Relaxed crystal structures

CuAs4Br (P-1), relaxed in r2SCAN:
{"group": "P-1", "cell": {"a": 7.31, "b": 4.777, "c": 9.178, "alpha": 104.2, "beta": 79.68, "gamma": 86.9}, "sites": [["As", "2i", 0.9716, 0.1463, 0.1356], ["As", "2i", 0.4744, 0.1363, 0.1379], ["As", "2i", 0.2124, 0.4922, 0.136], ["As", "2i", 0.7086, 0.4952, 0.1372], ["Cu", "2i", 0.0451, 0.9084, 0.3198], ["Br", "2i", 0.2113, 0.1979, 0.5001]]}

CuAs2P2Br (P-1), relaxed in r2SCAN:
{"group": "P-1", "cell": {"a": 7.012, "b": 4.623, "c": 8.966, "alpha": 104.33, "beta": 80.2, "gamma": 86.31}, "sites": [["P", "2i", 0.9812, 0.1454, 0.1245], ["As", "2i", 0.4679, 0.1426, 0.1406], ["P", "2i", 0.2033, 0.4722, 0.1261], ["As", "2i", 0.7183, 0.5029, 0.1391], ["Cu", "2i", 0.0475, 0.8952, 0.2989], ["Br", "2i", 0.2162, 0.1766, 0.4984]]}

AgAs2P2Br (P-1), relaxed in r2SCAN:
{"group": "P-1", "cell": {"a": 6.975, "b": 4.74, "c": 9.46, "alpha": 104.22, "beta": 80.49, "gamma": 88.24}, "sites": [["P", "2i", 0.9797, 0.1485, 0.1156], ["As", "2i", 0.4683, 0.1383, 0.1328], ["P", "2i", 0.2125, 0.4569, 0.1167], ["As", "2i", 0.7223, 0.4967, 0.1319], ["Ag", "2i", 0.049, 0.8957, 0.3089], ["Br", "2i", 0.2376, 0.2408, 0.4995]]}

CuSb2As2I (P-1), relaxed in r2SCAN:
{"group": "P-1", "cell": {"a": 7.988, "b": 4.874, "c": 9.67, "alpha": 103.62, "beta": 81.01, "gamma": 86.9}, "sites": [["As", "2i", 0.9832, 0.135, 0.1304], ["Sb", "2i", 0.4683, 0.1283, 0.1524], ["As", "2i", 0.2006, 0.4844, 0.1393], ["Sb", "2i", 0.725, 0.5238, 0.1416], ["Cu", "2i", 0.0461, 0.8918, 0.3076], ["I", "2i", 0.2095, 0.1802, 0.5014]]}

ReAsBr (F-43m), relaxed in r2SCAN:
{"group": "F-43m", "cell": {"a": 10.055}, "sites": [["Re", "16e", 0.0976, 0.0976, 0.0976], ["As", "16e", 0.8612, 0.8612, 0.8612], ["Br", "16e", 0.3687, 0.3687, 0.3687]]}
